Relaxed structures from a DFT study of SiICH3 adsorbed on Si-terminated TaSi2(10-12)

They can include metastable forms and reference structures, such as a clean host or a free molecule. Learned potentials proposed many of the starting structures, and made any amorphous part.

A slab (CH3ISi61Ta27), relaxed in rev-vdW-DF2 with the first 45 atoms held:
93
Lattice="14.3049 0 0 -4.6427 10.6756 0 0 0 25" pbc="T T F"
Si 10.787 1.638 6
Si 6.519 2.264 6.038
Si -0.298 5.197 6
Si 9.74 5.822 6.038
Si 2.923 8.755 6
Si -1.344 9.381 6.038
Si 13.721 0.529 6.488
Si 2.636 4.087 6.488
Si 5.857 7.646 6.488
Ta 8.317 0.564 6.88
Si 4.068 1.101 6.86
Ta 11.538 4.123 6.88
Si 7.289 4.66 6.86
Ta 0.454 7.681 6.88
Si 10.509 8.218 6.86
Ta 0.257 3.004 7.31
Ta 3.478 6.563 7.31
Ta 6.698 10.121 7.31
Ta 1.67 0.107 7.74
Ta 4.891 3.665 7.74
Ta 8.112 7.224 7.74
Si 9.069 3.049 7.759
Si -2.015 6.607 7.759
Si 1.205 10.166 7.759
Si 12.182 1.921 8.132
Si 1.098 5.48 8.132
Si 4.319 9.038 8.132
Si 6.761 2.045 8.581
Si 2.493 2.671 8.62
Si 9.981 5.604 8.581
Si 5.714 6.229 8.62
Si -1.103 9.162 8.581
Si 8.935 9.788 8.62
Si 9.695 0.936 9.069
Si -1.389 4.494 9.069
Si 1.831 8.053 9.069
Si 0.042 1.508 9.442
Si 3.263 5.067 9.442
Si 6.483 8.625 9.442
Ta 4.291 0.971 9.461
Ta 7.512 4.53 9.461
Ta 10.733 8.088 9.461
Ta 10.536 3.411 9.891
Ta -0.548 6.97 9.891
Ta 2.672 10.528 9.891
Ta 11.952 0.505 10.32
Si 5.037 3.44 10.306
Ta 0.863 4.07 10.296
Si 8.262 7.017 10.325
Ta 4.073 7.622 10.282
Si -2.812 10.557 10.311
Si 8.185 2.323 10.704
Si 11.417 5.869 10.688
Si 0.312 9.443 10.693
Si 12.775 3.068 11.153
Si 1.693 6.625 11.162
Si 9.171 9.564 11.18
Si 4.91 10.185 11.168
Si 2.699 2.455 11.258
Si 5.937 6.051 11.268
Si 5.641 1.359 11.712
Si 8.884 4.941 11.721
Si -2.181 8.456 11.698
Ta 0.278 1.391 12.025
Ta 3.517 4.96 12.021
Ta 6.712 8.536 12.042
Si 10.408 1.917 12.225
Si -0.687 5.469 12.196
Si 2.527 9.026 12.193
Ta 3.324 0.225 12.389
Ta 6.505 3.802 12.388
Ta 9.804 7.357 12.384
Ta 7.893 0.856 12.814
Ta 0.053 8.016 12.834
Si 1.133 3.813 12.937
Ta 11.157 4.473 12.864
Si 4.315 7.365 12.919
Si 12.19 0.293 12.967
Si 4.145 2.652 13.244
Si -3.696 9.792 13.175
Si 7.349 6.19 13.342
Si 8.767 3.185 13.525
Si 12.826 2.661 13.551
Si 1.677 6.186 13.567
Si -2.183 6.882 13.626
Si 4.862 9.712 13.583
Si 0.997 10.414 13.616
Si 8.206 8.257 14.148
I 9.962 4.245 15.575
C 8.049 8.718 15.968
H 8.4 9.75 16.117
H 7.002 8.651 16.295
H 8.665 8.045 16.581

A slab (CH3ISi61Ta27), relaxed in rev-vdW-DF2 with the first 45 atoms held:
93
Lattice="14.3049 0 0 -4.6427 10.6756 0 0 0 25" pbc="T T F"
Si 10.787 1.638 6
Si 6.519 2.264 6.038
Si -0.298 5.197 6
Si 9.74 5.822 6.038
Si 2.923 8.755 6
Si -1.344 9.381 6.038
Si 13.721 0.529 6.488
Si 2.636 4.087 6.488
Si 5.857 7.646 6.488
Ta 8.317 0.564 6.88
Si 4.068 1.101 6.86
Ta 11.538 4.123 6.88
Si 7.289 4.66 6.86
Ta 0.454 7.681 6.88
Si 10.509 8.218 6.86
Ta 0.257 3.004 7.31
Ta 3.478 6.563 7.31
Ta 6.698 10.121 7.31
Ta 1.67 0.107 7.74
Ta 4.891 3.665 7.74
Ta 8.112 7.224 7.74
Si 9.069 3.049 7.759
Si -2.015 6.607 7.759
Si 1.205 10.166 7.759
Si 12.182 1.921 8.132
Si 1.098 5.48 8.132
Si 4.319 9.038 8.132
Si 6.761 2.045 8.581
Si 2.493 2.671 8.62
Si 9.981 5.604 8.581
Si 5.714 6.229 8.62
Si -1.103 9.162 8.581
Si 8.935 9.788 8.62
Si 9.695 0.936 9.069
Si -1.389 4.494 9.069
Si 1.831 8.053 9.069
Si 0.042 1.508 9.442
Si 3.263 5.067 9.442
Si 6.483 8.625 9.442
Ta 4.291 0.971 9.461
Ta 7.512 4.53 9.461
Ta 10.733 8.088 9.461
Ta 10.536 3.411 9.891
Ta -0.548 6.97 9.891
Ta 2.672 10.528 9.891
Ta 11.957 0.507 10.303
Si 5.047 3.446 10.312
Ta 0.864 4.067 10.293
Si 8.263 7.005 10.319
Ta 4.085 7.632 10.304
Si -2.81 10.569 10.312
Si 8.179 2.325 10.696
Si 11.409 5.89 10.698
Si 0.311 9.438 10.698
Si 12.767 3.08 11.168
Si 5.922 6.013 11.24
Si 1.694 6.643 11.175
Si 4.909 10.205 11.176
Si 2.709 2.464 11.254
Si 9.163 9.562 11.3
Si 5.649 1.368 11.716
Si 8.863 4.912 11.713
Si -2.267 8.498 11.803
Ta 0.283 1.44 12.008
Ta 3.51 4.972 12.025
Ta 6.718 8.534 12.02
Si 10.393 1.917 12.201
Si -0.652 5.462 12.172
Si 2.541 9.04 12.209
Ta 3.335 0.238 12.387
Ta 6.546 3.792 12.389
Ta 9.762 7.297 12.434
Ta 7.911 0.921 12.841
Ta 11.136 4.456 12.828
Ta 0.045 8.03 12.835
Si 12.209 0.27 12.943
Si 1.136 3.823 12.937
Si 4.355 7.378 12.95
Si 7.335 6.23 13.249
Si 4.14 2.668 13.25
Si -3.716 9.97 13.327
Si 12.757 2.633 13.582
Si 8.876 3.31 13.624
Si 1.673 6.199 13.579
Si -2.184 6.771 13.62
Si 4.866 9.742 13.578
Si 1.007 10.427 13.61
Si 9.698 8.344 14.819
H 7.401 9.051 15.477
C 8.326 8.823 16.027
I -2.676 7.938 16.466
H 8.615 9.692 16.634
H 8.139 7.971 16.699

A slab (CH3ISi61Ta27), relaxed in rev-vdW-DF2 with the first 45 atoms held:
93
Lattice="14.3049 0 0 -4.6427 10.6756 0 0 0 25" pbc="T T F"
Si 10.787 1.638 6
Si 6.519 2.264 6.038
Si -0.298 5.197 6
Si 9.74 5.822 6.038
Si 2.923 8.755 6
Si -1.344 9.381 6.038
Si 13.721 0.529 6.488
Si 2.636 4.087 6.488
Si 5.857 7.646 6.488
Ta 8.317 0.564 6.88
Si 4.068 1.101 6.86
Ta 11.538 4.123 6.88
Si 7.289 4.66 6.86
Ta 0.454 7.681 6.88
Si 10.509 8.218 6.86
Ta 0.257 3.004 7.31
Ta 3.478 6.563 7.31
Ta 6.698 10.121 7.31
Ta 1.67 0.107 7.74
Ta 4.891 3.665 7.74
Ta 8.112 7.224 7.74
Si 9.069 3.049 7.759
Si -2.015 6.607 7.759
Si 1.205 10.166 7.759
Si 12.182 1.921 8.132
Si 1.098 5.48 8.132
Si 4.319 9.038 8.132
Si 6.761 2.045 8.581
Si 2.493 2.671 8.62
Si 9.981 5.604 8.581
Si 5.714 6.229 8.62
Si -1.103 9.162 8.581
Si 8.935 9.788 8.62
Si 9.695 0.936 9.069
Si -1.389 4.494 9.069
Si 1.831 8.053 9.069
Si 0.042 1.508 9.442
Si 3.263 5.067 9.442
Si 6.483 8.625 9.442
Ta 4.291 0.971 9.461
Ta 7.512 4.53 9.461
Ta 10.733 8.088 9.461
Ta 10.536 3.411 9.891
Ta -0.548 6.97 9.891
Ta 2.672 10.528 9.891
Ta 11.949 0.515 10.304
Si 5.046 3.442 10.31
Ta 0.866 4.067 10.303
Si 8.253 7 10.306
Ta 4.082 7.632 10.296
Si -2.813 10.561 10.309
Si 8.175 2.332 10.7
Si 11.401 5.865 10.728
Si 0.312 9.45 10.694
Si 12.775 3.086 11.176
Si 5.922 6.021 11.235
Si 1.699 6.634 11.167
Si 9.15 9.573 11.222
Si 4.912 10.195 11.169
Si 2.71 2.46 11.255
Si 5.643 1.367 11.721
Si 8.877 4.945 11.72
Si -2.214 8.473 11.727
Ta 0.293 1.412 12.019
Ta 3.516 4.966 12.023
Ta 6.723 8.526 12.013
Si 10.434 1.884 12.195
Si -0.66 5.463 12.209
Si 2.548 9.03 12.196
Ta 3.325 0.233 12.393
Ta 6.538 3.804 12.392
Ta 9.75 7.381 12.428
Ta 7.906 0.881 12.829
Ta 0.075 8.038 12.824
Si 1.154 3.816 12.947
Ta 11.144 4.455 12.904
Si 4.362 7.361 12.94
Si 12.239 0.212 12.956
Si -3.724 9.836 13.214
Si 4.136 2.669 13.257
Si 7.329 6.247 13.257
Si 8.838 3.216 13.501
Si 12.779 2.593 13.556
Si 1.685 6.197 13.567
Si -2.132 6.889 13.636
Si 4.868 9.72 13.57
Si 1.012 10.416 13.614
Si 10.185 7.396 14.904
I 10.522 4.849 15.829
H 9.884 9.374 16.387
C 10.053 8.301 16.555
H 9.198 7.888 17.112
H -3.343 8.164 17.155

A slab (CH3ISi61Ta27), relaxed in rev-vdW-DF2 with the first 45 atoms held:
93
Lattice="14.3049 0 0 -4.6427 10.6756 0 0 0 25" pbc="T T F"
Si 10.787 1.638 6
Si 6.519 2.264 6.038
Si -0.298 5.197 6
Si 9.74 5.822 6.038
Si 2.923 8.755 6
Si -1.344 9.381 6.038
Si 13.721 0.529 6.488
Si 2.636 4.087 6.488
Si 5.857 7.646 6.488
Ta 8.317 0.564 6.88
Si 4.068 1.101 6.86
Ta 11.538 4.123 6.88
Si 7.289 4.66 6.86
Ta 0.454 7.681 6.88
Si 10.509 8.218 6.86
Ta 0.257 3.004 7.31
Ta 3.478 6.563 7.31
Ta 6.698 10.121 7.31
Ta 1.67 0.107 7.74
Ta 4.891 3.665 7.74
Ta 8.112 7.224 7.74
Si 9.069 3.049 7.759
Si -2.015 6.607 7.759
Si 1.205 10.166 7.759
Si 12.182 1.921 8.132
Si 1.098 5.48 8.132
Si 4.319 9.038 8.132
Si 6.761 2.045 8.581
Si 2.493 2.671 8.62
Si 9.981 5.604 8.581
Si 5.714 6.229 8.62
Si -1.103 9.162 8.581
Si 8.935 9.788 8.62
Si 9.695 0.936 9.069
Si -1.389 4.494 9.069
Si 1.831 8.053 9.069
Si 0.042 1.508 9.442
Si 3.263 5.067 9.442
Si 6.483 8.625 9.442
Ta 4.291 0.971 9.461
Ta 7.512 4.53 9.461
Ta 10.733 8.088 9.461
Ta 10.536 3.411 9.891
Ta -0.548 6.97 9.891
Ta 2.672 10.528 9.891
Ta 11.944 0.518 10.304
Si 5.047 3.447 10.31
Ta 0.868 4.077 10.305
Si 8.26 6.997 10.305
Ta 4.084 7.634 10.3
Si -2.807 10.557 10.313
Si 8.175 2.326 10.696
Si 11.397 5.869 10.694
Si 0.313 9.454 10.696
Si 12.777 3.086 11.181
Si 1.694 6.637 11.153
Si 9.134 9.573 11.212
Si 4.916 10.2 11.171
Si 2.699 2.463 11.265
Si 5.92 6.022 11.264
Si 5.653 1.373 11.704
Si 8.866 4.92 11.716
Si -2.193 8.462 11.741
Ta 0.285 1.411 12.018
Ta 3.508 4.963 12.022
Ta 6.734 8.531 12.022
Si 10.401 1.914 12.206
Si -0.708 5.513 12.223
Si 2.539 9.046 12.197
Ta 3.325 0.239 12.391
Ta 6.544 3.795 12.383
Ta 9.749 7.358 12.374
Ta 7.91 0.91 12.84
Ta 11.125 4.456 12.834
Si 4.349 7.39 12.934
Ta 0.096 8.056 12.875
Si 12.228 0.245 12.952
Si 1.092 3.819 12.953
Si 4.158 2.669 13.239
Si 7.382 6.232 13.238
Si -3.793 9.818 13.208
Si 1.69 6.17 13.533
Si 12.718 2.596 13.58
Si 8.856 3.305 13.612
Si 4.91 9.768 13.575
Si 1.012 10.468 13.619
Si -2.361 6.807 13.669
Si -0.828 7.844 15.255
H -0.206 5.655 16.222
I -2.008 9.796 16.337
C -0.494 6.627 16.654
H -1.376 6.489 17.294
H 0.338 6.998 17.273

A slab (CH3ISi61Ta27), relaxed in rev-vdW-DF2 with the first 45 atoms held:
93
Lattice="14.3049 0 0 -4.6427 10.6756 0 0 0 25" pbc="T T F"
Si 10.787 1.638 6
Si 6.519 2.264 6.038
Si -0.298 5.197 6
Si 9.74 5.822 6.038
Si 2.923 8.755 6
Si -1.344 9.381 6.038
Si 13.721 0.529 6.488
Si 2.636 4.087 6.488
Si 5.857 7.646 6.488
Ta 8.317 0.564 6.88
Si 4.068 1.101 6.86
Ta 11.538 4.123 6.88
Si 7.289 4.66 6.86
Ta 0.454 7.681 6.88
Si 10.509 8.218 6.86
Ta 0.257 3.004 7.31
Ta 3.478 6.563 7.31
Ta 6.698 10.121 7.31
Ta 1.67 0.107 7.74
Ta 4.891 3.665 7.74
Ta 8.112 7.224 7.74
Si 9.069 3.049 7.759
Si -2.015 6.607 7.759
Si 1.205 10.166 7.759
Si 12.182 1.921 8.132
Si 1.098 5.48 8.132
Si 4.319 9.038 8.132
Si 6.761 2.045 8.581
Si 2.493 2.671 8.62
Si 9.981 5.604 8.581
Si 5.714 6.229 8.62
Si -1.103 9.162 8.581
Si 8.935 9.788 8.62
Si 9.695 0.936 9.069
Si -1.389 4.494 9.069
Si 1.831 8.053 9.069
Si 0.042 1.508 9.442
Si 3.263 5.067 9.442
Si 6.483 8.625 9.442
Ta 4.291 0.971 9.461
Ta 7.512 4.53 9.461
Ta 10.733 8.088 9.461
Ta 10.536 3.411 9.891
Ta -0.548 6.97 9.891
Ta 2.672 10.528 9.891
Ta 11.938 0.523 10.302
Si 5.041 3.439 10.312
Ta 0.868 4.07 10.306
Si 8.257 6.992 10.306
Ta 4.084 7.629 10.298
Si -2.789 10.559 10.335
Si 8.17 2.327 10.695
Si 11.397 5.872 10.697
Si 0.303 9.459 10.706
Si 12.771 3.09 11.184
Si 1.694 6.628 11.156
Si 9.113 9.554 11.165
Si 4.916 10.198 11.165
Si 2.701 2.444 11.267
Si 5.92 6.018 11.264
Si 5.636 1.362 11.721
Si 8.864 4.917 11.718
Si -2.194 8.455 11.764
Ta 0.266 1.409 12.007
Ta 3.509 4.956 12.019
Ta 6.73 8.528 12.019
Si 10.395 1.914 12.202
Si -0.72 5.517 12.228
Si 2.546 9.033 12.184
Ta 6.54 3.791 12.387
Ta 9.74 7.356 12.382
Ta 3.306 0.232 12.483
Ta 7.911 0.907 12.834
Ta 11.123 4.455 12.831
Si 12.228 0.235 12.949
Si 4.348 7.383 12.934
Ta 0.117 8.038 12.851
Si 1.077 3.795 12.957
Si 4.155 2.696 13.24
Si 7.382 6.229 13.24
Si -3.886 9.824 13.178
Si 1.656 6.12 13.54
Si 12.692 2.579 13.584
Si 8.856 3.306 13.614
Si 4.91 9.765 13.567
Si 1.053 10.438 13.612
Si -2.383 6.807 13.711
Si -0.888 7.998 15.177
I -1.993 10.318 15.624
H -0.364 6.161 16.718
C -0.694 7.2 16.87
H -1.635 7.195 17.436
H 0.075 7.731 17.451
